Relaxed structures from a DFT study of the reaction Cl* + H* → HCl(g) (recombinative desorption) at neighbouring atoms of two dimers in one row (Si-Cl and Si-H) on otherwise H-covered Si0.75Ge0.25(001)-2×1

They can include metastable forms and reference structures, such as a clean host or a free molecule. Learned potentials proposed many of the starting structures, and made any amorphous part.

A slab (ClGe28H47Si84), relaxed in r2SCAN+rVV10 with the first 64 atoms held:
160
Lattice="15.5313 0 0 0 15.5313 0 0 0 25" pbc="T T F"
H 1.941 0.808 6.032
H 5.824 0.808 6.032
H 9.707 0.808 6.032
H 13.59 0.77 6
H 1.941 3.074 6.032
H 5.824 3.074 6.032
H 9.707 3.074 6.032
H 13.59 3.112 6
H 1.941 4.691 6.032
H 5.824 4.691 6.032
H 9.707 4.653 6
H 13.59 4.653 6
H 1.941 6.957 6.032
H 5.824 6.957 6.032
H 9.707 6.995 6
H 13.59 6.995 6
H 1.941 8.536 6
H 5.824 8.574 6.032
H 9.707 8.574 6.032
H 13.59 8.574 6.032
H 5.824 10.84 6.032
H 9.707 10.84 6.032
H 13.59 10.84 6.032
H 1.941 10.878 6
H 1.941 12.457 6.032
H 5.824 12.457 6.032
H 9.707 12.457 6.032
H 13.59 12.457 6.032
H 1.941 14.723 6.032
H 5.824 14.723 6.032
H 9.707 14.723 6.032
H 13.59 14.723 6.032
Si 1.941 1.941 7
Si 5.824 1.941 7
Si 9.707 1.941 7
Ge 13.59 1.941 7
Si 1.941 5.824 7
Si 5.824 5.824 7
Ge 9.707 5.824 7
Ge 13.59 5.824 7
Ge 1.941 9.707 7
Si 5.824 9.707 7
Si 9.707 9.707 7
Si 13.59 9.707 7
Si 1.941 13.59 7
Si 5.824 13.59 7
Si 9.707 13.59 7
Si 13.59 13.59 7
Si 0 1.941 8.373
Ge 3.883 1.941 8.373
Si 7.766 1.941 8.373
Si 11.649 1.941 8.373
Ge 0 5.824 8.373
Si 3.883 5.824 8.373
Si 7.766 5.824 8.373
Si 11.649 5.824 8.373
Si 0 9.707 8.373
Si 3.883 9.707 8.373
Si 7.766 9.707 8.373
Si 11.649 9.707 8.373
Ge 0 13.59 8.373
Ge 3.883 13.59 8.373
Si 7.766 13.59 8.373
Si 11.649 13.59 8.373
Si 7.735 0 9.731
Si 3.897 3.907 9.74
Si 7.71 3.886 9.712
Si 11.694 3.883 9.711
Si 15.502 3.857 9.747
Si 0.005 7.792 9.736
Si 3.904 7.768 9.723
Si 3.893 11.626 9.733
Si 7.759 11.647 9.712
Si 11.662 11.648 9.714
Si 15.528 11.623 9.735
Ge 11.681 -0.001 9.765
Si 15.503 0.026 9.75
Ge 7.731 7.764 9.767
Ge 11.667 7.767 9.751
Ge 3.913 15.528 9.814
Si 1.934 3.884 11.021
Ge 9.701 3.886 11.02
Si 1.953 7.769 11.02
Si 1.946 11.639 11.025
Si 9.709 11.646 11.007
Si 9.675 15.528 11.041
Si 1.904 0.006 11.065
Si 5.811 3.885 11.143
Si 9.709 7.772 11.082
Si 13.622 0.009 11.206
Si 13.586 3.846 11.16
Si 5.783 7.765 11.175
Ge 13.633 7.792 11.214
Ge 5.83 11.671 11.174
Ge 13.595 11.653 11.181
Si 5.867 15.51 11.211
Si 1.93 1.957 12.345
Si 1.926 5.824 12.331
Si 1.943 9.703 12.342
Si 1.941 13.581 12.341
Si 9.691 13.58 12.322
Si 9.705 1.923 12.358
Si 9.729 5.839 12.379
Si 9.729 9.724 12.353
Si 13.56 1.939 12.584
Ge 5.797 1.953 12.596
Ge 5.783 5.816 12.592
Ge 13.604 5.778 12.624
Ge 5.821 9.686 12.631
Si 13.604 9.73 12.646
Si 5.843 13.607 12.626
Si 13.631 13.614 12.591
Si 11.529 1.935 13.832
Si 3.726 1.972 13.846
Si 3.718 5.821 13.848
Si 0.126 9.711 13.846
Si 11.552 9.732 13.849
Si 0.124 13.577 13.842
Si 3.774 13.594 13.818
Si 7.898 13.571 13.844
Ge 11.557 13.598 13.834
Ge 7.881 1.921 13.902
Ge 0.08 1.957 13.868
Si 0.144 5.823 13.861
Ge 7.878 5.847 13.896
Si 11.536 5.8 13.871
Si 3.738 9.679 13.861
Si 7.914 9.731 13.855
Ge 3.149 0.003 15.082
Si 10.923 0.018 15.07
Si 0.742 3.912 15.1
Si 3.143 3.895 15.073
Si 10.983 3.863 15.081
Si 0.723 7.771 15.059
Si 3.13 7.752 15.07
Si 8.511 7.822 15.081
Ge 10.958 7.776 15.106
Si 0.709 11.646 15.063
Si 10.923 11.642 15.074
Ge 3.156 11.651 15.087
Si 8.515 11.654 15.071
Si 0.705 15.503 15.07
Si 8.52 15.476 15.089
Ge 8.546 3.883 15.186
H 11.471 0.014 16.458
H 11.57 3.841 16.453
H 0.207 3.925 16.494
H 3.704 3.894 16.457
H 3.664 7.742 16.463
H 0.18 7.77 16.45
H 11.487 7.794 16.547
H 0.169 11.646 16.454
H 3.707 11.67 16.52
H 7.976 11.659 16.462
H 11.457 11.654 16.468
H 7.998 15.449 16.488
H 0.172 15.489 16.464
H 3.705 15.527 16.514
H 8.013 3.886 16.625
Cl 7.747 7.858 17.018

A slab (Ge28H46Si84), relaxed in r2SCAN+rVV10 with the first 64 atoms held:
158
Lattice="15.5313 0 0 0 15.5313 0 0 0 25" pbc="T T F"
H 1.941 0.808 6.032
H 5.824 0.808 6.032
H 9.707 0.808 6.032
H 13.59 0.77 6
H 1.941 3.074 6.032
H 5.824 3.074 6.032
H 9.707 3.074 6.032
H 13.59 3.112 6
H 1.941 4.691 6.032
H 5.824 4.691 6.032
H 9.707 4.653 6
H 13.59 4.653 6
H 1.941 6.957 6.032
H 5.824 6.957 6.032
H 9.707 6.995 6
H 13.59 6.995 6
H 1.941 8.536 6
H 5.824 8.574 6.032
H 9.707 8.574 6.032
H 13.59 8.574 6.032
H 5.824 10.84 6.032
H 9.707 10.84 6.032
H 13.59 10.84 6.032
H 1.941 10.878 6
H 1.941 12.457 6.032
H 5.824 12.457 6.032
H 9.707 12.457 6.032
H 13.59 12.457 6.032
H 1.941 14.723 6.032
H 5.824 14.723 6.032
H 9.707 14.723 6.032
H 13.59 14.723 6.032
Si 1.941 1.941 7
Si 5.824 1.941 7
Si 9.707 1.941 7
Ge 13.59 1.941 7
Si 1.941 5.824 7
Si 5.824 5.824 7
Ge 9.707 5.824 7
Ge 13.59 5.824 7
Ge 1.941 9.707 7
Si 5.824 9.707 7
Si 9.707 9.707 7
Si 13.59 9.707 7
Si 1.941 13.59 7
Si 5.824 13.59 7
Si 9.707 13.59 7
Si 13.59 13.59 7
Si 0 1.941 8.373
Ge 3.883 1.941 8.373
Si 7.766 1.941 8.373
Si 11.649 1.941 8.373
Ge 0 5.824 8.373
Si 3.883 5.824 8.373
Si 7.766 5.824 8.373
Si 11.649 5.824 8.373
Si 0 9.707 8.373
Si 3.883 9.707 8.373
Si 7.766 9.707 8.373
Si 11.649 9.707 8.373
Ge 0 13.59 8.373
Ge 3.883 13.59 8.373
Si 7.766 13.59 8.373
Si 11.649 13.59 8.373
Si 7.736 0.001 9.731
Si 3.893 3.906 9.735
Si 7.709 3.885 9.707
Si 11.702 3.883 9.706
Si 15.506 3.856 9.743
Si 0.007 7.793 9.735
Si 3.907 7.771 9.724
Ge 11.673 7.77 9.749
Si 3.889 11.627 9.732
Si 7.754 11.644 9.718
Si 11.647 11.639 9.73
Si 15.524 11.624 9.735
Ge 11.685 0 9.762
Si 15.505 0.025 9.75
Ge 7.736 7.766 9.769
Ge 3.918 15.528 9.816
Si 1.935 3.883 11.02
Ge 9.704 3.865 11.006
Si 1.955 7.773 11.02
Si 1.942 11.644 11.023
Si 9.687 11.632 11.039
Si 9.679 15.517 11.033
Si 1.906 0.005 11.063
Si 5.807 3.877 11.131
Si 9.717 7.779 11.085
Si 13.624 0.005 11.205
Si 13.592 3.841 11.155
Si 5.789 7.782 11.177
Ge 13.637 7.8 11.215
Ge 5.821 11.686 11.173
Ge 13.593 11.659 11.182
Si 5.872 15.505 11.217
Si 1.932 1.956 12.344
Si 1.928 5.825 12.326
Si 9.755 5.829 12.349
Si 1.94 9.708 12.34
Si 1.943 13.583 12.343
Si 9.68 13.581 12.326
Si 9.708 1.912 12.352
Si 9.733 9.693 12.419
Si 13.562 1.937 12.581
Ge 5.797 1.954 12.593
Ge 5.76 5.817 12.561
Ge 13.622 5.777 12.608
Ge 5.816 9.706 12.636
Si 13.609 9.741 12.649
Si 5.865 13.609 12.642
Si 13.622 13.616 12.597
Si 11.532 1.925 13.826
Si 3.728 1.97 13.845
Si 3.716 5.822 13.847
Ge 7.857 5.822 13.845
Si 11.559 5.789 13.848
Si 0.129 9.718 13.848
Si 0.121 13.579 13.839
Si 3.783 13.596 13.814
Ge 11.544 13.584 13.834
Ge 7.883 1.918 13.895
Ge 0.081 1.956 13.867
Si 0.15 5.823 13.861
Si 3.732 9.69 13.859
Si 11.58 9.787 13.878
Si 7.854 9.908 13.945
Si 7.919 13.526 13.864
Si 8.616 7.882 14.697
Ge 3.151 0 15.081
Si 10.915 0.012 15.064
Si 0.744 3.911 15.099
Si 3.145 3.893 15.071
Si 11.002 3.862 15.068
Si 0.724 7.775 15.056
Si 3.132 7.758 15.062
Ge 11.018 7.785 15.06
Si 0.709 11.653 15.066
Ge 3.155 11.66 15.091
Si 10.846 11.664 15.104
Si 0.707 15.502 15.07
Si 8.511 15.466 15.079
Ge 8.569 3.886 15.169
Si 8.421 11.725 15.33
H 11.578 3.852 16.445
H 0.187 7.769 16.449
H 11.501 11.687 16.447
H 3.707 -0.001 16.512
H 11.467 0.019 16.451
H 0.211 3.929 16.493
H 3.707 3.897 16.454
H 3.666 7.745 16.456
H 0.164 11.65 16.455
H 3.708 11.671 16.523
H 0.175 15.492 16.464
H 7.998 15.463 16.482
H 8.019 3.939 16.602
H 11.367 7.751 16.553

A slab (Ge28H46Si84), relaxed in r2SCAN+rVV10 with the first 64 atoms held:
158
Lattice="15.5313 0 0 0 15.5313 0 0 0 25" pbc="T T F"
H 1.941 0.808 6.032
H 5.824 0.808 6.032
H 9.707 0.808 6.032
H 13.59 0.77 6
H 1.941 3.074 6.032
H 5.824 3.074 6.032
H 9.707 3.074 6.032
H 13.59 3.112 6
H 1.941 4.691 6.032
H 5.824 4.691 6.032
H 9.707 4.653 6
H 13.59 4.653 6
H 1.941 6.957 6.032
H 5.824 6.957 6.032
H 9.707 6.995 6
H 13.59 6.995 6
H 1.941 8.536 6
H 5.824 8.574 6.032
H 9.707 8.574 6.032
H 13.59 8.574 6.032
H 5.824 10.84 6.032
H 9.707 10.84 6.032
H 13.59 10.84 6.032
H 1.941 10.878 6
H 1.941 12.457 6.032
H 5.824 12.457 6.032
H 9.707 12.457 6.032
H 13.59 12.457 6.032
H 1.941 14.723 6.032
H 5.824 14.723 6.032
H 9.707 14.723 6.032
H 13.59 14.723 6.032
Si 1.941 1.941 7
Si 5.824 1.941 7
Si 9.707 1.941 7
Ge 13.59 1.941 7
Si 1.941 5.824 7
Si 5.824 5.824 7
Ge 9.707 5.824 7
Ge 13.59 5.824 7
Ge 1.941 9.707 7
Si 5.824 9.707 7
Si 9.707 9.707 7
Si 13.59 9.707 7
Si 1.941 13.59 7
Si 5.824 13.59 7
Si 9.707 13.59 7
Si 13.59 13.59 7
Si 0 1.941 8.373
Ge 3.883 1.941 8.373
Si 7.766 1.941 8.373
Si 11.649 1.941 8.373
Ge 0 5.824 8.373
Si 3.883 5.824 8.373
Si 7.766 5.824 8.373
Si 11.649 5.824 8.373
Si 0 9.707 8.373
Si 3.883 9.707 8.373
Si 7.766 9.707 8.373
Si 11.649 9.707 8.373
Ge 0 13.59 8.373
Ge 3.883 13.59 8.373
Si 7.766 13.59 8.373
Si 11.649 13.59 8.373
Si 7.736 0 9.73
Si 15.505 0.026 9.749
Si 3.897 3.907 9.74
Si 7.712 3.886 9.711
Si 11.697 3.883 9.709
Si 15.503 3.856 9.746
Si 0.004 7.792 9.735
Si 3.904 7.768 9.723
Si 3.894 11.625 9.734
Si 7.761 11.646 9.714
Si 11.659 11.647 9.717
Si 15.527 11.623 9.735
Ge 11.684 -0.001 9.762
Ge 7.732 7.765 9.769
Ge 11.662 7.768 9.754
Ge 3.913 15.528 9.813
Si 9.678 -0.001 11.035
Si 1.934 3.883 11.02
Ge 9.703 3.885 11.018
Si 1.952 7.769 11.019
Si 1.945 11.639 11.024
Si 9.706 11.644 11.016
Si 1.904 0.006 11.064
Si 5.812 3.884 11.142
Si 9.705 7.777 11.095
Si 13.625 0.01 11.203
Si 13.587 3.845 11.158
Si 5.783 7.765 11.175
Ge 13.632 7.791 11.213
Ge 5.831 11.669 11.175
Ge 13.595 11.653 11.181
Si 5.866 15.511 11.208
Si 1.93 1.957 12.345
Si 1.924 5.824 12.329
Si 1.94 9.703 12.341
Si 1.941 13.581 12.34
Si 9.694 13.584 12.319
Si 9.707 1.922 12.353
Si 9.73 5.837 12.379
Si 9.727 9.728 12.379
Si 13.56 1.939 12.582
Ge 5.797 1.952 12.594
Ge 5.782 5.816 12.592
Ge 13.603 5.777 12.621
Ge 5.818 9.684 12.633
Si 13.604 9.729 12.645
Si 5.839 13.607 12.62
Si 13.634 13.616 12.587
Si 11.53 1.934 13.829
Si 3.727 1.971 13.845
Si 3.717 5.82 13.846
Si 0.125 9.711 13.845
Si 0.124 13.578 13.84
Si 3.774 13.594 13.817
Si 7.891 13.581 13.834
Ge 11.562 13.603 13.83
Ge 7.883 1.917 13.895
Ge 0.079 1.957 13.868
Si 0.142 5.822 13.86
Ge 7.876 5.846 13.896
Si 11.537 5.796 13.868
Si 3.734 9.678 13.859
Si 7.894 9.712 13.883
Si 11.562 9.732 13.856
Si 8.533 11.659 15.007
Ge 3.149 0.002 15.082
Si 10.923 0.019 15.068
Si 0.741 3.912 15.1
Si 3.142 3.894 15.072
Si 10.983 3.859 15.077
Si 0.719 7.771 15.058
Si 3.126 7.751 15.066
Si 8.519 7.806 15.085
Ge 10.965 7.772 15.106
Si 0.707 11.647 15.062
Si 10.929 11.648 15.067
Ge 3.155 11.651 15.086
Si 0.705 15.503 15.07
Si 8.521 15.477 15.087
Ge 8.545 3.876 15.177
H 0.179 7.769 16.45
H 11.471 0.016 16.457
H 11.567 3.837 16.45
H 0.209 3.925 16.494
H 3.703 3.895 16.455
H 3.661 7.741 16.46
H 11.525 7.78 16.536
H 0.167 11.647 16.453
H 3.705 11.669 16.519
H 11.452 11.671 16.464
H 0.173 15.488 16.464
H 3.705 15.526 16.513
H 7.996 15.452 16.484
H 8.014 3.876 16.618

A slab (Ge28H46Si84), relaxed in r2SCAN+rVV10 with the first 64 atoms held:
158
Lattice="15.5313 0 0 0 15.5313 0 0 0 25" pbc="T T F"
H 1.941 0.808 6.032
H 5.824 0.808 6.032
H 9.707 0.808 6.032
H 13.59 0.77 6
H 1.941 3.074 6.032
H 5.824 3.074 6.032
H 9.707 3.074 6.032
H 13.59 3.112 6
H 1.941 4.691 6.032
H 5.824 4.691 6.032
H 9.707 4.653 6
H 13.59 4.653 6
H 1.941 6.957 6.032
H 5.824 6.957 6.032
H 9.707 6.995 6
H 13.59 6.995 6
H 1.941 8.536 6
H 5.824 8.574 6.032
H 9.707 8.574 6.032
H 13.59 8.574 6.032
H 5.824 10.84 6.032
H 9.707 10.84 6.032
H 13.59 10.84 6.032
H 1.941 10.878 6
H 1.941 12.457 6.032
H 5.824 12.457 6.032
H 9.707 12.457 6.032
H 13.59 12.457 6.032
H 1.941 14.723 6.032
H 5.824 14.723 6.032
H 9.707 14.723 6.032
H 13.59 14.723 6.032
Si 1.941 1.941 7
Si 5.824 1.941 7
Si 9.707 1.941 7
Ge 13.59 1.941 7
Si 1.941 5.824 7
Si 5.824 5.824 7
Ge 9.707 5.824 7
Ge 13.59 5.824 7
Ge 1.941 9.707 7
Si 5.824 9.707 7
Si 9.707 9.707 7
Si 13.59 9.707 7
Si 1.941 13.59 7
Si 5.824 13.59 7
Si 9.707 13.59 7
Si 13.59 13.59 7
Si 0 1.941 8.373
Ge 3.883 1.941 8.373
Si 7.766 1.941 8.373
Si 11.649 1.941 8.373
Ge 0 5.824 8.373
Si 3.883 5.824 8.373
Si 7.766 5.824 8.373
Si 11.649 5.824 8.373
Si 0 9.707 8.373
Si 3.883 9.707 8.373
Si 7.766 9.707 8.373
Si 11.649 9.707 8.373
Ge 0 13.59 8.373
Ge 3.883 13.59 8.373
Si 7.766 13.59 8.373
Si 11.649 13.59 8.373
Si 7.734 0.001 9.725
Si 15.508 0.026 9.746
Si 3.901 3.907 9.744
Si 7.711 3.885 9.713
Si 11.696 3.882 9.71
Si 15.501 3.856 9.747
Si -0.001 7.79 9.735
Si 3.898 7.766 9.721
Si 0 11.622 9.734
Si 3.898 11.621 9.734
Si 7.765 11.645 9.714
Si 11.671 11.645 9.71
Ge 11.691 -0.001 9.758
Ge 7.723 7.768 9.773
Ge 11.645 7.779 9.772
Ge 3.908 15.529 9.807
Si 9.681 0.023 11.02
Si 1.935 3.883 11.019
Ge 9.702 3.902 11.017
Si 1.947 7.763 11.018
Si 1.949 11.635 11.024
Si 9.721 11.646 11.004
Si 1.904 0.006 11.064
Si 9.678 7.797 11.127
Si 13.63 0.012 11.2
Si 13.585 3.849 11.161
Si 5.816 3.888 11.15
Si 5.77 7.744 11.175
Ge 13.63 7.782 11.213
Ge 5.838 11.648 11.177
Ge 13.601 11.642 11.18
Si 5.86 15.515 11.196
Si 1.931 1.956 12.344
Si 1.924 5.821 12.332
Si 1.941 9.697 12.339
Si 1.945 13.578 12.336
Si 9.722 13.597 12.282
Si 9.707 1.934 12.352
Si 9.713 5.842 12.39
Si 9.734 9.779 12.432
Ge 5.799 1.946 12.593
Si 13.561 1.939 12.581
Ge 5.811 5.81 12.615
Ge 13.587 5.777 12.634
Ge 5.817 9.658 12.638
Si 13.612 9.715 12.646
Si 5.821 13.603 12.59
Si 13.652 13.613 12.574
Si 11.531 1.939 13.827
Si 3.729 1.97 13.843
Si 3.724 5.817 13.841
Si 0.13 9.702 13.847
Si 0.132 13.574 13.839
Si 3.775 13.591 13.817
Si 7.882 13.582 13.773
Ge 11.582 13.605 13.808
Ge 7.884 1.902 13.897
Ge 0.081 1.955 13.867
Si 0.137 5.819 13.859
Si 11.516 5.813 13.879
Ge 7.902 5.904 13.932
Si 3.732 9.664 13.859
Si 11.59 9.674 13.881
Si 7.848 9.499 13.968
Si 8.627 11.549 14.617
Si 10.975 11.626 15.019
Ge 3.152 0.001 15.08
Si 10.939 0.01 15.057
Si 0.743 3.91 15.099
Si 3.144 3.894 15.069
Si 10.969 3.862 15.075
Si 3.127 7.74 15.07
Si 0.721 7.763 15.061
Ge 10.879 7.757 15.149
Si 0.713 11.641 15.059
Ge 3.162 11.643 15.081
Si 8.54 15.445 15.075
Si 0.707 15.501 15.068
Ge 8.528 3.881 15.168
Si 8.399 7.742 15.435
H 11.56 3.83 16.446
H 11.479 15.526 16.449
H 0.21 3.92 16.493
H 3.705 3.891 16.453
H 3.665 7.736 16.462
H 0.176 7.767 16.451
H 11.581 7.768 16.52
H 0.176 11.645 16.451
H 3.711 11.665 16.515
H 11.297 11.704 16.473
H 8.004 15.384 16.466
H 0.176 15.482 16.462
H 3.708 15.522 16.511
H 8.018 3.848 16.618
